Relaxed point defects in Sm3SiS6Cl (P21)

Each is one defect in a periodic cell, named by the atoms that it adds and removes. Nearby atoms may have rearranged, and its site needn't be the most stable one. Unless it was free, the lattice is the bulk crystal's, which may come from another functional.

Cl in place of one Si atom (Cl7S36Si5Sm18, charge +3), relaxed in r2SCAN:
66
Lattice="-9.8892 0 -0.009 4.7583 0 -8.7661 0 -17.1174 0" pbc="T T T"
S -0.099 -10.613 -8.113
Cl 2.867 -5.951 -8.063
Cl 2.774 -0.164 -7.951
Cl 3.023 -11.724 -7.857
Sm 2.163 -8.627 -7.859
S -0.413 -4.372 -7.924
S -0.43 -15.783 -7.805
Sm 2.044 -14.345 -7.483
Sm 2.003 -2.873 -7.53
S -3.486 -11.483 -7.431
S -3.396 -5.86 -7.402
S -3.432 -0.173 -7.33
Sm -2.653 -14.156 -6.808
Sm -2.925 -8.513 -6.831
Sm -2.751 -2.887 -6.773
S -5.434 -3.089 -6.497
S -5.486 -8.69 -6.381
S -5.36 -14.38 -6.251
S -0.167 -7.445 -6.046
Si -0.196 -5.315 -5.998
Si -0.194 -16.618 -5.861
Si 0.135 -11.073 -5.94
S -0.172 -1.61 -5.903
S 0.005 -13.121 -5.801
Sm -5.47 -17.111 -5.554
Sm -5.482 -5.769 -5.589
Sm -5.418 -11.548 -5.353
S 1.794 -9.978 -5.351
S 1.653 -4.55 -5.258
S 1.674 -15.857 -5.119
S -1.555 -10.189 -4.945
S -1.677 -4.475 -4.696
S -1.772 -15.772 -4.641
S -2.657 -11.874 -4.449
S -3.473 -1.577 -4.269
S -3.433 -7.343 -4.123
S -6.986 -1.61 -3.781
S -7.618 -12.603 -3.473
S -6.806 -7.271 -3.532
Cl -4.616 -13.429 -3.253
Sm 0.377 -8.469 -3.28
Sm 0.296 -2.964 -3.258
Si -5.116 -2.39 -3.219
Sm 0.183 -14.408 -3.149
Si -4.964 -8.12 -2.862
S -5.065 -4.448 -2.902
S -5.144 -10.223 -2.772
S 0.593 -11.552 -2.725
S 0.258 -0.181 -2.438
S -5.019 -16.395 -2.332
S 0.28 -5.853 -2.29
Sm -2.443 -5.601 -2.071
Sm -2.341 -0.058 -2.047
Sm -2.815 -11.749 -1.767
S -1.629 -9.195 -1.546
S -1.871 -2.955 -1.409
S -4.86 -1.16 -1.365
S -1.899 -14.421 -1.347
Sm -7.163 -11.386 -1.065
Sm -7.052 -5.731 -1.126
Sm -7.395 -0.046 -1.066
S -4.615 -7.286 -0.931
Cl -7.923 -2.997 -0.856
Cl -7.97 -14.426 -0.791
Cl -7.915 -8.693 -0.82
S -4.861 -12.55 -0.091

Cl in place of one Si atom (Cl7S36Si5Sm18, charge -1), loosely relaxed in r2SCAN:
66
Lattice="-9.8892 0 -0.009 4.7583 0 -8.7661 0 -17.1174 0" pbc="T T T"
Cl 2.732 -0.172 -8.077
Cl 2.932 -11.487 -8.028
Cl 2.806 -5.883 -8.021
S -0.542 -15.782 -7.913
S -0.401 -9.977 -7.78
Sm 2.047 -8.621 -7.758
S -0.472 -4.388 -7.848
Sm 1.824 -14.175 -7.715
Sm 1.887 -2.862 -7.709
S -3.41 -11.438 -7.421
S -3.38 -5.844 -7.331
S -3.448 -0.158 -7.215
Sm -2.797 -14.149 -6.681
Sm -2.72 -8.584 -6.689
Sm -2.804 -2.861 -6.68
S -5.556 -14.317 -6.519
S -5.423 -8.659 -6.463
S -5.513 -3.003 -6.511
Si -0.248 -16.643 -5.99
Si -0.082 -10.897 -5.871
S -0.068 -7.297 -5.901
Si -0.153 -5.223 -5.902
S -0.174 -1.628 -5.911
S -0.077 -12.987 -5.841
Sm -5.471 -11.485 -5.572
Sm -5.497 -5.741 -5.611
Sm -5.662 -0.06 -5.637
S 1.609 -15.866 -5.356
S 1.777 -10.024 -5.299
S 1.689 -4.39 -5.262
S -1.666 -15.791 -4.645
S -1.509 -10.024 -4.562
S -1.653 -4.401 -4.613
S -3.271 -12.693 -4.403
S -3.441 -7.232 -4.17
S -3.589 -1.488 -4.155
S -6.765 -7.241 -3.542
S -6.944 -1.696 -3.522
Cl -4.643 -14.59 -3.391
S -7.372 -12.649 -3.43
Sm 0.449 -14.507 -3.164
Sm 0.488 -8.521 -3.239
Sm 0.342 -2.923 -3.188
S -5.958 -16.193 -3.097
S -4.982 -10.179 -2.911
Si -4.917 -8.086 -2.901
S -4.999 -4.475 -2.892
Si -5.034 -2.376 -2.866
S 0.883 -11.623 -2.549
S 0.388 -5.819 -2.291
S 0.224 -0.217 -2.28
Sm -2.444 -17.039 -2.108
Sm -2.535 -11.612 -2.096
Sm -2.328 -5.717 -2.067
S -1.7 -14.39 -1.469
S -1.601 -8.858 -1.482
S -1.788 -3.036 -1.451
Sm -7.011 -5.76 -1.069
S -4.582 -7.249 -0.962
Sm -7.218 -0.139 -0.961
Sm -6.724 -11.436 -0.935
S -4.711 -1.52 -0.935
Cl -7.812 -8.638 -0.765
Cl -7.975 -14.471 -0.7
S -4.544 -12.847 -0.709
Cl -7.958 -3.04 -0.718

Cl in place of one Si atom (Cl7S36Si5Sm18, charge -3), loosely relaxed in r2SCAN:
66
Lattice="-9.8892 0 -0.009 4.7583 0 -8.7661 0 -17.1174 0" pbc="T T T"
Cl 2.729 -0.176 -8.084
Cl 2.744 -5.903 -7.978
Cl 2.937 -11.489 -7.89
S -0.468 -4.38 -7.856
S -0.439 -15.76 -7.768
S -0.415 -10.032 -7.812
Sm 1.978 -8.614 -7.674
Sm 1.898 -2.854 -7.712
Sm 1.955 -14.167 -7.581
S -3.369 -11.478 -7.456
S -3.391 -5.885 -7.389
S -3.336 -0.245 -7.433
Sm -2.785 -8.631 -6.758
Sm -2.77 -2.859 -6.76
Sm -2.692 -14.068 -6.671
S -5.476 -3.049 -6.57
S -5.403 -14.445 -6.548
S -5.461 -8.667 -6.464
Si -0.143 -16.603 -5.851
Si -0.114 -10.851 -5.856
S -0.111 -7.309 -5.911
Si -0.16 -5.229 -5.908
S -0.126 -1.598 -5.87
S -0.061 -12.937 -5.828
Sm -5.47 -0.063 -5.721
Sm -5.5 -5.76 -5.634
Sm -5.428 -11.641 -5.427
S 1.718 -15.821 -5.201
S 1.72 -10.028 -5.196
S 1.671 -4.39 -5.241
S -1.636 -15.725 -4.615
S -1.632 -10.016 -4.62
S -1.669 -4.421 -4.639
S -3.294 -12.897 -4.283
S -3.494 -7.249 -4.193
S -3.453 -1.602 -4.198
S -6.894 -1.691 -3.653
S -6.979 -12.93 -3.614
S -6.829 -7.255 -3.576
S -5.262 -16.219 -3.194
Sm 0.462 -14.092 -3.227
Sm 0.362 -8.608 -3.166
Sm 0.266 -2.84 -3.189
S -5.011 -10.176 -2.903
Si -4.982 -8.084 -2.915
S -5.016 -4.479 -2.929
Si -4.997 -2.37 -2.94
S 0.332 -5.882 -2.307
S 0.169 -0.213 -2.271
S 0.274 -11.428 -2.225
Sm -2.654 -16.751 -2.142
Sm -2.443 -11.538 -2.132
Sm -2.372 -5.777 -2.056
Cl -4.773 -14.435 -1.802
S -1.775 -8.687 -1.451
S -1.793 -3.163 -1.404
S -1.577 -14.289 -1.334
Sm -7.025 -11.508 -1.259
Sm -7.149 -0.023 -1.293
Sm -7.072 -5.736 -1.142
S -4.694 -7.241 -0.967
S -4.718 -1.538 -0.98
Cl -7.921 -14.439 -0.766
Cl -7.85 -8.707 -0.825
Cl -7.933 -3.063 -0.836
S -4.552 -12.644 -0.482

Cl in place of one Si atom (Cl7S36Si5Sm18, charge +2, atomic moments summing to 0.7 μB), loosely relaxed in r2SCAN:
66
Lattice="-9.8892 0 -0.009 4.7583 0 -8.7661 0 -17.1174 0" pbc="T T T"
S -0.194 -10.222 -8.06
Cl 2.854 -5.923 -8.05
Cl 2.964 -11.736 -7.87
S -0.401 -4.366 -7.89
Cl 2.777 -0.177 -7.934
S -0.431 -15.895 -7.771
Sm 2.123 -8.608 -7.828
Sm 1.982 -14.358 -7.514
Sm 2.019 -2.883 -7.506
S -3.477 -11.484 -7.412
S -3.358 -5.872 -7.398
S -3.445 -0.223 -7.349
Sm -2.566 -14.116 -6.875
Sm -2.815 -8.554 -6.849
Sm -2.746 -2.899 -6.767
S -5.419 -3.121 -6.488
S -5.425 -8.713 -6.432
S -5.337 -14.385 -6.335
Si 0.115 -10.988 -6.091
S -0.147 -7.399 -5.982
S 0.018 -13.056 -5.853
Si -0.18 -5.292 -5.949
Si -0.192 -16.647 -5.811
S -0.16 -1.639 -5.844
Sm -5.452 -17.067 -5.562
Sm -5.456 -5.805 -5.61
Sm -5.412 -11.551 -5.385
S 1.801 -9.994 -5.346
S 1.671 -4.529 -5.222
S 1.666 -15.83 -5.1
S -1.513 -10.183 -4.893
S -1.787 -15.759 -4.651
S -1.679 -4.454 -4.667
S -2.616 -11.858 -4.371
S -3.472 -1.555 -4.271
S -3.422 -7.337 -4.139
S -6.981 -1.587 -3.797
S -6.803 -7.265 -3.554
S -7.567 -12.594 -3.429
Cl -4.587 -13.469 -3.349
Sm 0.379 -8.53 -3.253
Sm 0.153 -14.316 -3.186
Sm 0.294 -2.962 -3.231
Si -5.116 -2.375 -3.231
Si -4.959 -8.101 -2.881
S -5.061 -4.43 -2.909
S -5.177 -10.203 -2.812
S 0.664 -11.539 -2.658
S 0.235 -0.196 -2.457
S -5.028 -16.382 -2.314
S 0.279 -5.865 -2.274
Sm -2.433 -5.61 -2.077
Sm -2.345 -0.038 -2.043
Sm -3.002 -11.754 -1.662
S -1.674 -9.211 -1.537
S -1.899 -14.422 -1.365
S -1.882 -2.957 -1.393
S -4.865 -1.155 -1.368
Sm -7.055 -5.74 -1.135
Sm -7.419 -0.054 -1.088
Sm -7.037 -11.405 -1.003
S -4.609 -7.237 -0.963
Cl -7.906 -3.008 -0.863
Cl -8.09 -14.503 -0.797
Cl -7.904 -8.685 -0.83
S -4.991 -13.012 -0.217

Cl in place of one Si atom (Cl7S36Si5Sm18, charge -2, atomic moments summing to 0.7 μB), loosely relaxed in r2SCAN:
66
Lattice="-9.8892 0 -0.009 4.7583 0 -8.7661 0 -17.1174 0" pbc="T T T"
Cl 2.923 -11.497 -7.959
Cl 2.772 -5.888 -8.013
Cl 2.738 -0.178 -8.04
S -0.443 -4.393 -7.851
S -0.446 -15.758 -7.799
S -0.441 -10.006 -7.788
Sm 1.982 -8.612 -7.696
Sm 1.925 -2.862 -7.696
Sm 1.917 -14.178 -7.613
S -3.387 -11.47 -7.426
S -3.376 -5.883 -7.378
S -3.344 -0.214 -7.441
Sm -2.755 -2.847 -6.78
Sm -2.779 -8.596 -6.732
Sm -2.74 -14.114 -6.648
S -5.46 -3.047 -6.56
S -5.47 -14.386 -6.498
S -5.465 -8.672 -6.466
Si -0.147 -16.613 -5.874
Si -0.142 -10.881 -5.853
S -0.086 -7.313 -5.896
Si -0.139 -5.231 -5.901
S -0.1 -1.604 -5.89
S -0.111 -12.971 -5.815
Sm -5.455 -0.042 -5.681
Sm -5.49 -5.751 -5.633
Sm -5.421 -11.558 -5.499
S 1.706 -15.807 -5.21
S 1.715 -10.062 -5.223
S 1.703 -4.399 -5.243
S -1.666 -15.806 -4.624
S -1.632 -10.025 -4.603
S -1.639 -4.399 -4.641
S -3.387 -12.886 -4.289
S -3.481 -7.243 -4.184
S -3.47 -1.635 -4.219
S -7.146 -12.827 -3.613
S -6.822 -7.261 -3.572
S -6.873 -1.647 -3.629
S -5.06 -16.185 -3.169
Sm 0.322 -14.259 -3.189
Sm 0.368 -8.58 -3.191
Sm 0.348 -2.848 -3.198
S -5.019 -10.181 -2.906
Si -4.973 -8.088 -2.914
S -5.018 -4.494 -2.929
Si -5.002 -2.392 -2.939
S 0.356 -11.516 -2.311
S 0.34 -5.862 -2.307
S 0.291 -0.164 -2.28
Sm -2.465 -11.543 -2.156
Sm -2.486 -17.075 -2.113
Sm -2.36 -5.733 -2.075
Cl -4.945 -14.278 -1.826
S -1.745 -8.743 -1.462
S -1.746 -14.381 -1.382
S -1.763 -3.052 -1.442
Sm -7.009 -17.054 -1.273
Sm -7.019 -11.439 -1.127
Sm -7.058 -5.744 -1.13
S -4.665 -7.245 -0.97
S -4.711 -1.587 -0.968
Cl -7.875 -8.701 -0.812
Cl -7.909 -3.076 -0.836
Cl -8.01 -14.406 -0.737
S -4.611 -12.573 -0.462

S in place of one Sm atom (Cl6S37Si6Sm17, charge +1), relaxed in r2SCAN:
66
Lattice="-9.8892 0 -0.009 4.7583 0 -8.7661 0 -17.1174 0" pbc="T T T"
Cl 2.886 -5.995 -8.058
Cl 2.793 -0.137 -8.106
S -0.464 -15.848 -7.915
Cl 2.634 -11.61 -7.904
S -0.348 -4.42 -7.891
Sm 1.871 -14.3 -7.733
S -0.442 -10.095 -7.703
Sm 1.971 -2.824 -7.708
Sm 1.941 -8.658 -7.514
S -3.381 -0.191 -7.383
S -3.457 -11.593 -7.293
S -3.283 -5.784 -7.312
Sm -2.792 -14.428 -6.821
Sm -2.731 -2.885 -6.766
Sm -2.677 -8.515 -6.675
S -5.496 -14.463 -6.626
S -5.441 -2.989 -6.563
S -5.407 -8.752 -6.487
Si -0.164 -16.698 -5.981
S -0.105 -1.664 -5.952
S -0.042 -7.299 -5.858
Si -0.071 -5.199 -5.917
S -0.139 -13.049 -5.805
Si -0.13 -10.946 -5.797
Sm -5.426 -5.7 -5.659
Sm -5.508 -0.028 -5.663
Sm -5.664 -11.46 -5.496
S 1.7 -15.903 -5.349
S 1.783 -4.394 -5.287
S 1.72 -10.126 -5.062
S -1.646 -15.861 -4.691
S -1.569 -4.348 -4.662
S -1.568 -10.145 -4.456
S -3.672 -13.053 -4.246
S -3.325 -7.215 -4.171
S -3.485 -1.535 -4.227
S -7.051 -13.003 -3.635
S -6.666 -7.212 -3.569
S -6.824 -1.581 -3.616
Sm 0.471 -14.585 -3.232
Sm 0.581 -8.33 -3.21
Sm 0.435 -2.868 -3.241
S -5.111 -15.893 -2.96
S -4.989 -10.191 -2.956
Si -4.823 -8.134 -2.959
S -4.975 -4.461 -2.958
Si -5.225 -13.787 -2.896
Si -4.965 -2.366 -2.948
S 0.318 -0.163 -2.357
S 0.394 -5.727 -2.303
Sm -2.416 -17.114 -2.139
Sm -2.723 -11.673 -2.07
Sm -2.34 -5.488 -2.109
S -1.707 -14.339 -1.541
S -0.009 -10.845 -1.535
S -1.705 -2.921 -1.473
S -1.282 -9.15 -1.221
Sm -6.921 -5.712 -1.088
Sm -7.057 -0.086 -1.146
S -4.859 -12.994 -0.959
S -4.347 -7.324 -1.028
S -4.659 -1.55 -0.998
Cl -7.959 -14.609 -0.845
Cl -7.867 -3.01 -0.813
Cl -7.742 -8.27 -0.706
S -8.168 -11.256 -0.54

S in place of one Sm atom (Cl6S37Si6Sm17, charge +3), loosely relaxed in r2SCAN:
66
Lattice="-9.8892 0 -0.009 4.7583 0 -8.7661 0 -17.1174 0" pbc="T T T"
Cl 2.718 -11.562 -8.002
Cl 2.81 -5.88 -7.987
Cl 2.746 -0.133 -8.021
S -0.391 -15.841 -7.813
S -0.459 -10.127 -7.777
S -0.411 -4.406 -7.838
Sm 1.926 -2.858 -7.673
S -3.574 -11.655 -7.605
Sm 1.916 -8.583 -7.629
Sm 1.886 -14.254 -7.386
S -3.345 -5.752 -7.306
S -3.322 -0.162 -7.326
Sm -2.713 -14.48 -6.767
Sm -2.642 -8.383 -6.713
Sm -2.722 -2.906 -6.719
S -5.434 -14.437 -6.588
S -5.383 -8.752 -6.507
S -5.469 -2.958 -6.535
Si -0.147 -16.686 -5.859
Si -0.09 -10.905 -5.864
Si -0.097 -5.202 -5.878
S -0.108 -1.646 -5.852
S -0.139 -13.021 -5.752
S -0.04 -7.298 -5.842
Sm -5.506 -0.138 -5.677
Sm -5.484 -5.685 -5.594
Sm -5.623 -11.332 -5.543
S 1.745 -4.379 -5.209
S 1.735 -15.924 -5.148
S 1.731 -10.089 -5.122
S -1.615 -15.815 -4.571
S -1.574 -10.076 -4.575
S -1.598 -4.388 -4.606
S -3.46 -12.895 -4.381
S -3.451 -7.215 -4.163
S -3.512 -1.616 -4.195
S -6.84 -12.967 -3.575
S -6.764 -7.262 -3.59
S -6.863 -1.581 -3.578
Si -4.997 -13.889 -3.278
Sm 0.518 -14.457 -3.189
Sm 0.399 -2.882 -3.164
S -5.012 -15.961 -3.091
Sm 0.476 -8.396 -3.142
S -5.018 -10.205 -2.91
Si -4.925 -8.123 -2.903
S -5.015 -4.497 -2.899
Si -5.017 -2.411 -2.911
S 0.386 -5.725 -2.29
Sm -2.516 -11.183 -2.151
S 0.271 -0.009 -2.205
Sm -2.469 -0.148 -2.096
S 0.379 -11.509 -2.044
Sm -2.371 -5.682 -2.048
S -2.291 -14.284 -1.374
S -1.689 -8.671 -1.419
S -1.746 -2.972 -1.439
S -4.152 -13.324 -1.266
Sm -7.004 -5.715 -1.085
Sm -7.048 -0.082 -1.117
S -4.618 -7.266 -0.958
S -4.692 -1.581 -0.958
Cl -7.821 -14.573 -0.838
S -7.971 -11.455 -0.772
Cl -7.903 -2.966 -0.767
Cl -7.911 -8.42 -0.709

S in place of one Sm atom (Cl6S37Si6Sm17, charge -1), loosely relaxed in r2SCAN:
66
Lattice="-9.8892 0 -0.009 4.7583 0 -8.7661 0 -17.1174 0" pbc="T T T"
Cl 2.68 -0.1 -8.11
Cl 2.771 -5.953 -7.966
Cl 2.799 -11.702 -7.929
S -0.541 -15.87 -7.828
Sm 1.762 -14.386 -7.785
S -0.449 -10.102 -7.821
S -0.392 -4.346 -7.798
Sm 1.924 -8.598 -7.657
Sm 2.011 -2.759 -7.571
S -3.566 -0.097 -7.41
S -3.402 -11.602 -7.333
S -3.314 -5.925 -7.341
S -5.44 -14.507 -6.928
Sm -2.715 -14.334 -6.661
Sm -2.724 -8.571 -6.708
Sm -2.794 -2.894 -6.625
S -5.45 -8.704 -6.484
S -5.418 -3.208 -6.535
S -4.758 -16.213 -6
Si -0.1 -16.616 -5.851
S -0.117 -13.03 -5.876
Si -0.157 -10.94 -5.873
Si -0.113 -5.212 -5.864
S -0.126 -1.596 -5.851
S -0.085 -7.317 -5.849
Sm -5.483 -11.329 -5.553
Sm -5.477 -5.759 -5.593
S 1.729 -15.776 -5.271
S 1.689 -10.109 -5.208
S 1.727 -4.404 -5.179
S -1.611 -15.825 -4.584
S -1.649 -10.114 -4.593
S -1.613 -4.405 -4.577
S -3.553 -12.984 -4.199
S -3.464 -1.572 -4.179
S -3.463 -7.259 -4.131
S -6.824 -12.977 -3.609
S -6.891 -1.543 -3.617
S -6.836 -7.272 -3.526
Sm 0.391 -14.322 -3.211
Sm 0.395 -2.831 -3.156
Sm 0.347 -8.577 -3.149
Si -5.042 -2.34 -3
Si -5.009 -13.812 -2.863
S -5.027 -10.174 -2.871
Si -4.978 -8.076 -2.875
S -5.039 -4.46 -2.931
S -5.032 -15.871 -2.812
S 0.338 -11.577 -2.287
S 0.305 -0.128 -2.274
S 0.328 -5.887 -2.221
Sm -2.37 -11.484 -2.058
Sm -2.459 -0.045 -2.087
Sm -2.389 -5.655 -2.018
S -1.776 -14.386 -1.502
S -1.75 -8.803 -1.384
S -1.719 -3.03 -1.362
Sm -7.035 -0.022 -1.27
Sm -7.095 -11.463 -1.087
Sm -7.037 -5.678 -1.109
S -4.728 -1.571 -1.011
S -4.703 -12.905 -0.937
S -4.683 -7.235 -0.927
Cl -7.876 -14.418 -0.815
Cl -7.908 -8.766 -0.77
Cl -7.924 -2.993 -0.71

S in place of one Sm atom (Cl6S37Si6Sm17, charge -3), loosely relaxed in r2SCAN:
66
Lattice="-9.8892 0 -0.009 4.7583 0 -8.7661 0 -17.1174 0" pbc="T T T"
Cl 2.869 -0.353 -8.071
Cl 2.804 -11.45 -8.021
Cl 2.793 -5.858 -8.001
S -0.314 -15.904 -7.924
S -0.424 -10.105 -7.762
S -0.403 -4.428 -7.831
Sm 1.959 -14.29 -7.677
Sm 1.95 -8.598 -7.69
Sm 1.973 -2.902 -7.685
S -3.276 -0.452 -7.473
S -5.173 -14.839 -7.402
S -3.345 -5.878 -7.345
S -3.508 -11.291 -7.24
Sm -2.719 -2.951 -6.762
Sm -2.749 -8.629 -6.687
S -5.494 -8.523 -6.472
S -5.436 -3.063 -6.498
Si -0.181 -16.65 -5.953
S -0.068 -7.337 -5.857
Si -0.105 -5.252 -5.872
S -0.103 -1.663 -5.89
S -5.99 -13.855 -5.802
S 0.018 -13.03 -5.842
Si -0.076 -10.98 -5.822
Sm -5.317 -17.049 -5.742
Sm -5.472 -5.737 -5.594
Sm -5.458 -11.219 -5.406
S 1.713 -15.924 -5.283
S 1.744 -10.042 -5.2
S 1.738 -4.421 -5.213
S -1.631 -15.799 -4.68
S -1.563 -10.095 -4.557
S -1.592 -4.431 -4.595
S -3.427 -1.559 -4.217
S -3.464 -12.846 -4.122
S -3.456 -7.26 -4.148
S -6.769 -1.504 -3.616
S -6.782 -7.252 -3.518
S -6.799 -12.807 -3.37
Sm 0.425 -14.315 -3.253
Sm 0.401 -2.828 -3.202
Sm 0.44 -8.637 -3.114
Si -4.946 -2.362 -2.956
S -4.969 -15.806 -2.943
S -4.986 -4.468 -2.935
Si -4.915 -13.689 -2.849
Si -4.937 -8.056 -2.836
S -4.993 -10.127 -2.731
S 0.386 -5.905 -2.281
S 0.367 -0.191 -2.265
Sm -2.343 -17.039 -2.16
S 0.393 -11.506 -2.214
Sm -2.302 -5.742 -2.06
Sm -2.325 -11.465 -2.038
S -1.752 -14.395 -1.552
S -1.707 -8.672 -1.427
S -1.698 -3.097 -1.446
Sm -6.969 -17.066 -1.121
Sm -7.029 -5.747 -1.096
S -4.618 -1.546 -1.016
Cl -7.855 -14.49 -0.932
S -4.631 -12.935 -0.856
S -4.62 -7.189 -0.909
Cl -7.838 -3.12 -0.876
Sm -7.061 -11.512 -0.845
Cl -7.808 -8.678 -0.755

S in place of one Sm atom (Cl6S37Si6Sm17, charge +2, atomic moments summing to 0.7 μB), relaxed in r2SCAN:
66
Lattice="-9.8892 0 -0.009 4.7583 0 -8.7661 0 -17.1174 0" pbc="T T T"
Cl 2.731 -11.576 -7.994
Cl 2.806 -5.866 -7.988
Cl 2.739 -0.146 -8.021
S -0.386 -15.824 -7.807
S -0.435 -10.125 -7.78
S -0.416 -4.4 -7.837
Sm 1.937 -2.865 -7.67
S -3.514 -11.669 -7.572
Sm 1.923 -8.567 -7.634
Sm 1.912 -14.255 -7.368
S -3.354 -5.764 -7.301
S -3.309 -0.175 -7.321
Sm -2.726 -14.47 -6.778
Sm -2.667 -8.386 -6.721
Sm -2.728 -2.912 -6.716
S -5.423 -14.488 -6.607
S -5.398 -8.711 -6.515
S -5.457 -2.971 -6.534
Si -0.146 -16.687 -5.859
Si -0.081 -10.899 -5.862
Si -0.108 -5.196 -5.873
S -0.109 -1.645 -5.854
S -0.129 -13.014 -5.757
S -0.055 -7.293 -5.842
Sm -5.508 -0.144 -5.684
Sm -5.606 -11.295 -5.551
Sm -5.492 -5.689 -5.586
S 1.731 -15.917 -5.153
S 1.738 -4.379 -5.219
S 1.733 -10.078 -5.113
S -1.618 -15.811 -4.574
S -1.572 -10.072 -4.578
S -1.612 -4.382 -4.602
S -3.454 -12.889 -4.397
S -3.455 -7.209 -4.161
S -3.523 -1.614 -4.195
S -6.826 -12.972 -3.615
S -6.774 -7.255 -3.563
S -6.875 -1.574 -3.572
Si -4.987 -13.887 -3.291
Sm 0.523 -14.452 -3.192
Sm 0.391 -2.893 -3.17
S -5.015 -15.959 -3.091
Sm 0.464 -8.38 -3.134
S -4.99 -10.191 -2.91
Si -4.927 -8.104 -2.893
S -5.033 -4.493 -2.9
Si -5.033 -2.411 -2.91
S 0.359 -5.734 -2.288
S 0.257 -0.007 -2.202
S 0.393 -11.601 -2.053
Sm -2.489 -11.17 -2.148
Sm -2.473 -0.16 -2.097
Sm -2.379 -5.678 -2.05
S -2.299 -14.3 -1.386
S -1.674 -8.679 -1.401
S -1.752 -2.962 -1.447
S -4.149 -13.306 -1.268
Sm -7.022 -5.721 -1.087
Sm -7.066 -0.09 -1.11
S -4.706 -1.573 -0.961
Cl -7.807 -14.579 -0.851
S -4.625 -7.254 -0.944
S -7.95 -11.477 -0.766
Cl -7.919 -2.973 -0.768
Cl -7.908 -8.42 -0.7

S in place of one Sm atom (Cl6S37Si6Sm17, charge -2, atomic moments summing to 0.7 μB), relaxed in r2SCAN:
66
Lattice="-9.8892 0 -0.009 4.7583 0 -8.7661 0 -17.1174 0" pbc="T T T"
Cl 2.715 -0.075 -8.085
Cl 2.758 -11.607 -7.981
Cl 2.769 -5.971 -7.988
S -0.53 -15.864 -7.824
Sm 1.728 -14.355 -7.789
S -0.457 -10.104 -7.829
S -0.393 -4.344 -7.811
Sm 1.933 -8.612 -7.678
Sm 2.021 -2.751 -7.571
S -3.354 -0.228 -7.476
S -3.303 -5.985 -7.38
S -3.389 -11.58 -7.324
S -5.575 -14.216 -6.791
Sm -2.807 -14.468 -6.68
Sm -2.743 -8.602 -6.733
Sm -2.784 -2.768 -6.689
S -5.407 -3.222 -6.559
S -5.462 -8.734 -6.49
Si -0.133 -16.62 -5.851
S -0.156 -13.042 -5.878
Si -0.171 -10.958 -5.885
S -0.087 -7.325 -5.87
Si -0.124 -5.215 -5.878
S -0.091 -1.6 -5.838
S -4.997 -15.807 -5.687
Sm -5.497 -11.396 -5.573
Sm -5.448 -5.756 -5.633
S 1.681 -15.758 -5.276
S 1.683 -10.135 -5.22
S 1.726 -4.415 -5.201
S -1.638 -15.836 -4.569
S -1.646 -10.112 -4.599
S -1.626 -4.397 -4.608
S -3.531 -12.988 -4.185
S -3.459 -7.276 -4.156
S -3.465 -1.558 -4.171
S -6.808 -13.014 -3.569
S -6.824 -7.279 -3.56
S -6.873 -1.557 -3.61
Sm 0.387 -14.35 -3.203
Sm 0.356 -8.58 -3.173
Sm 0.41 -2.829 -3.185
Si -5.025 -2.349 -2.997
S -5.029 -10.188 -2.893
Si -4.974 -8.092 -2.898
S -5.018 -4.474 -2.944
Si -4.972 -13.813 -2.837
S -4.96 -15.866 -2.646
S 0.349 -11.58 -2.312
S 0.331 -5.912 -2.261
S 0.314 -0.144 -2.287
Sm -2.35 -11.478 -2.072
Sm -2.426 -0.071 -2.064
Sm -2.373 -5.663 -2.044
S -1.752 -14.373 -1.467
S -1.745 -8.792 -1.418
S -1.694 -3.045 -1.359
Sm -7.042 -0.076 -1.174
Sm -7.105 -11.478 -1.074
Sm -7.039 -5.711 -1.126
S -4.671 -7.249 -0.953
S -4.7 -1.606 -0.997
S -4.685 -12.873 -0.926
Cl -7.902 -14.422 -0.788
Cl -7.899 -8.784 -0.805
Cl -7.932 -3.096 -0.772

S in place of one Si atom (Cl6S37Si5Sm18, charge +2), loosely relaxed in r2SCAN:
66
Lattice="-9.8892 0 -0.009 4.7583 0 -8.7661 0 -17.1174 0" pbc="T T T"
Cl 2.763 -11.631 -8.014
Cl 2.785 -5.866 -8.004
Cl 2.756 -0.148 -8.009
S -0.426 -10.158 -7.852
S -0.448 -15.808 -7.833
S -0.451 -4.391 -7.839
Sm 1.928 -8.557 -7.689
Sm 1.914 -2.882 -7.68
Sm 1.967 -14.342 -7.626
S -3.392 -11.625 -7.277
S -3.387 -5.852 -7.348
S -3.393 -0.158 -7.319
Sm -2.773 -14.36 -6.744
Sm -2.752 -8.523 -6.711
Sm -2.762 -2.892 -6.716
S -5.461 -8.699 -6.512
S -5.482 -2.974 -6.505
S -5.479 -14.424 -6.413
Si -0.162 -16.66 -5.883
S -0.106 -13.071 -5.871
Si -0.141 -10.975 -5.887
S -0.112 -7.326 -5.883
Si -0.151 -5.223 -5.886
S -0.122 -1.628 -5.874
Sm -5.559 -0.1 -5.676
Sm -5.541 -11.332 -5.636
Sm -5.502 -5.703 -5.597
S 1.691 -15.849 -5.206
S 1.699 -10.116 -5.24
S 1.702 -4.405 -5.23
S -1.664 -15.824 -4.604
S -1.641 -10.137 -4.617
S -1.643 -4.389 -4.606
S -3.547 -12.923 -4.151
S -3.475 -7.24 -4.163
S -3.514 -1.481 -4.174
S -6.829 -12.929 -3.459
S -6.819 -7.255 -3.549
S -6.825 -1.482 -3.535
Sm 0.388 -8.514 -3.211
Sm 0.381 -2.897 -3.178
Sm 0.329 -14.402 -3.148
S -5.035 -15.784 -2.908
S -4.994 -13.772 -2.907
S -5.002 -10.181 -2.895
Si -4.968 -8.083 -2.894
S -5.029 -4.439 -2.908
Si -4.986 -2.347 -2.899
S 0.448 -11.639 -2.381
S 0.34 -5.836 -2.282
S 0.348 -0.133 -2.269
Sm -2.374 -5.679 -2.057
Sm -2.321 -0.065 -2.056
Sm -2.261 -11.36 -2.049
S -1.821 -14.417 -1.454
S -1.686 -8.751 -1.419
S -1.748 -2.979 -1.44
Sm -7.044 -5.705 -1.105
S -4.696 -12.931 -1.026
Sm -7.102 -11.364 -1.019
S -4.678 -1.474 -0.964
Sm -7.1 -0.052 -1.023
S -4.665 -7.241 -0.948
Cl -7.892 -14.44 -0.776
Cl -7.93 -8.717 -0.763
Cl -7.899 -2.987 -0.778
